Relaxed structures from a DFT study of Au on Si's site next to interstitial H in Si (Fd-3m)

They can include metastable forms, forms that only their symmetry keeps from distorting, and reference structures, such as a clean host or a free molecule. Many lattices were held, and may come from another functional. Learned potentials proposed many of the starting structures, and made any amorphous part.

A supercell with the defect (1 Au, 1 H and 215 Si atoms, charge +1, net moment 1 μB), relaxed in HSE06:
217
Lattice="16.3327 0 0 0 0 16.3327 0 -16.3327 0" pbc="T T T"
Si 0.684 -15.652 0.684
Si 6.13 -15.653 0.675
Si 11.571 -15.657 0.674
Si 3.408 -12.928 0.678
Si 8.846 -12.934 0.674
Si 14.293 -12.931 0.677
Si 0.684 -10.209 0.679
Si 6.125 -10.209 0.681
Si 11.565 -10.216 0.678
Si 3.403 -7.485 0.683
Si 8.842 -7.491 0.683
Si 14.282 -7.524 0.712
Si 0.682 -4.772 0.69
Si 6.124 -4.765 0.682
Si 11.552 -4.775 0.696
Si 3.406 -2.045 0.683
Si 8.841 -2.048 0.681
Si 14.287 -2.048 0.688
Si 4.772 -14.289 2.035
Si 10.206 -14.293 2.033
Si 15.653 -14.29 2.038
Si 2.047 -11.565 2.037
Si 7.488 -11.57 2.039
Si 12.929 -11.571 2.037
Si 10.206 -8.851 2.041
Si 4.764 -8.846 2.043
Si 2.045 -6.124 2.05
Si 7.481 -6.126 2.045
Si 12.924 -6.136 2.047
Si 4.765 -3.403 2.046
Si 10.193 -3.408 2.048
Si 15.652 -3.408 2.044
Si 2.047 -0.681 2.04
Si 7.481 -0.681 2.039
Si 12.925 -0.683 2.04
Si 15.654 -8.861 2.057
Si 3.412 -15.648 3.392
Si 8.84 -15.65 3.391
Si 14.287 -15.649 3.393
Si 0.683 -12.923 3.391
Si 6.127 -12.926 3.4
Si 11.564 -12.929 3.392
Si 3.403 -10.203 3.404
Si 8.845 -10.208 3.402
Si 14.287 -10.209 3.401
Si 0.683 -7.483 3.408
Si 6.122 -7.485 3.406
Si 11.562 -7.489 3.408
Si 3.406 -4.762 3.409
Si 8.835 -4.765 3.413
Si 14.286 -4.768 3.399
Si 0.68 -2.04 3.395
Si 6.124 -2.043 3.406
Si 11.559 -2.043 3.396
Si 2.056 -14.277 4.743
Si 15.659 -11.553 4.745
Si 10.193 -0.683 4.748
Si 15.653 -0.675 4.748
Si 7.488 -14.288 4.758
Si 12.927 -14.286 4.75
Si 4.768 -11.562 4.761
Si 10.208 -11.569 4.76
Si 2.043 -8.839 4.768
Si 7.485 -8.844 4.765
Si 12.927 -8.849 4.764
Si 4.762 -6.12 4.771
Si 10.202 -6.125 4.769
Si 15.643 -6.121 4.767
Si 2.038 -3.393 4.764
Si 7.479 -3.4 4.776
Si 12.919 -3.409 4.75
Si 4.766 -0.669 4.763
Si 0.682 -15.629 6.087
Si 6.132 -15.648 6.123
Si 11.546 -15.642 6.093
Si 3.408 -12.924 6.12
Si 8.845 -12.925 6.121
Si 14.285 -12.897 6.084
Si 0.683 -10.203 6.121
Si 6.124 -10.201 6.125
Si 11.563 -10.205 6.124
Si 3.401 -7.476 6.13
Si 8.841 -7.482 6.129
Si 14.289 -7.488 6.125
Si 0.682 -4.755 6.124
Si 6.115 -4.759 6.136
Si 11.568 -4.763 6.125
Si 3.402 -2.038 6.121
Si 8.85 -2.041 6.13
Si 14.276 -2.032 6.094
Si 15.669 -14.231 7.418
Si 12.91 -0.67 7.442
Si 4.775 -14.282 7.478
Si 10.205 -14.291 7.479
Si 2.051 -11.557 7.478
Si 7.486 -11.563 7.482
Si 12.933 -11.564 7.478
Si 4.764 -8.836 7.488
Si 10.205 -8.843 7.487
Si 15.652 -8.848 7.484
Si 2.029 -6.115 7.495
Si 7.484 -6.116 7.493
Si 12.926 -6.129 7.482
Si 4.749 -3.39 7.5
Si 10.218 -3.399 7.492
Si 15.618 -3.384 7.479
Si 7.488 -0.679 7.487
Si 2.041 -0.629 7.469
Si 14.31 -15.607 8.699
Si 8.852 -15.653 8.847
Si 3.421 -15.636 8.844
Si 0.687 -12.913 8.833
Si 6.133 -12.926 8.845
Si 11.581 -12.939 8.831
Si 3.41 -10.203 8.846
Si 8.848 -10.207 8.844
Si 14.291 -10.207 8.845
Si 6.117 -7.472 8.849
Si 11.568 -7.487 8.85
Si 14.3 -4.783 8.845
Si 0.693 -2.026 8.772
Si 11.588 -2.03 8.847
Si 0.679 -7.492 8.85
Si 8.853 -4.76 8.852
Si 3.371 -4.739 8.854
Si 6.127 -2.038 8.851
Si 2.073 -14.251 10.188
Si 7.488 -14.293 10.206
Si 12.963 -14.313 10.191
Si 4.781 -11.556 10.203
Si 10.214 -11.576 10.206
Si 15.658 -11.564 10.201
Si 12.928 -8.851 10.207
Si 2.045 -8.849 10.209
Si 7.485 -8.84 10.209
Si 4.747 -6.108 10.218
Si 10.204 -6.133 10.21
Si 15.65 -6.139 10.215
Si 1.986 -3.359 10.244
Si 7.487 -3.402 10.21
Si 12.924 -3.438 10.191
Si 4.764 -0.677 10.208
Si 10.212 -0.687 10.207
Au 15.517 -0.621 10.218
H 15.765 -1.757 11.503
Si 6.128 -15.653 11.569
Si 11.595 -15.668 11.552
Si 0.769 -15.594 11.574
Si 3.427 -12.907 11.569
Si 8.857 -12.94 11.565
Si 14.302 -12.935 11.554
Si 0.683 -10.208 11.568
Si 6.134 -10.204 11.57
Si 11.57 -10.215 11.566
Si 3.401 -7.488 11.574
Si 8.845 -7.49 11.574
Si 14.286 -7.497 11.575
Si 0.653 -4.776 11.594
Si 6.125 -4.76 11.572
Si 11.563 -4.782 11.58
Si 3.403 -2.03 11.577
Si 8.85 -2.044 11.57
Si 14.209 -2.254 11.758
Si 4.761 -14.297 12.927
Si 10.225 -14.304 12.921
Si 15.657 -14.295 12.918
Si 2.047 -11.567 12.926
Si 7.489 -11.579 12.926
Si 12.934 -11.578 12.922
Si 10.201 -8.861 12.929
Si 15.653 -8.854 12.933
Si 4.768 -8.848 12.931
Si 12.92 -6.151 12.942
Si 2.041 -6.13 12.938
Si 7.485 -6.126 12.931
Si 4.761 -3.404 12.932
Si 10.207 -3.408 12.93
Si 2.037 -0.684 12.942
Si 7.488 -0.683 12.928
Si 12.932 -0.672 12.961
Si 15.619 -3.548 13.081
Si 3.408 -15.655 14.302
Si 8.857 -15.66 14.284
Si 14.314 -15.655 14.299
Si 0.692 -12.931 14.287
Si 6.127 -12.938 14.287
Si 11.576 -12.937 14.284
Si 3.408 -10.209 14.292
Si 8.844 -10.218 14.291
Si 14.292 -10.217 14.287
Si 0.68 -7.497 14.298
Si 6.126 -7.486 14.293
Si 11.556 -7.507 14.295
Si 3.402 -4.765 14.293
Si 8.846 -4.768 14.293
Si 0.667 -2.06 14.303
Si 11.567 -2.062 14.305
Si 6.126 -2.043 14.289
Si 14.257 -4.873 14.399
Si 7.493 -14.297 15.644
Si 12.934 -14.293 15.65
Si 4.77 -11.573 15.648
Si 10.209 -11.577 15.647
Si 15.652 -11.572 15.649
Si 2.043 -14.293 15.653
Si 2.048 -8.851 15.654
Si 7.484 -8.851 15.652
Si 12.928 -8.861 15.652
Si 15.66 -6.187 15.713
Si 4.764 -6.126 15.655
Si 10.203 -6.133 15.653
Si 2.044 -3.41 15.66
Si 7.484 -3.406 15.651
Si 12.92 -3.42 15.679
Si 4.77 -0.687 15.655
Si 10.206 -0.685 15.656
Si 15.656 -0.69 15.667
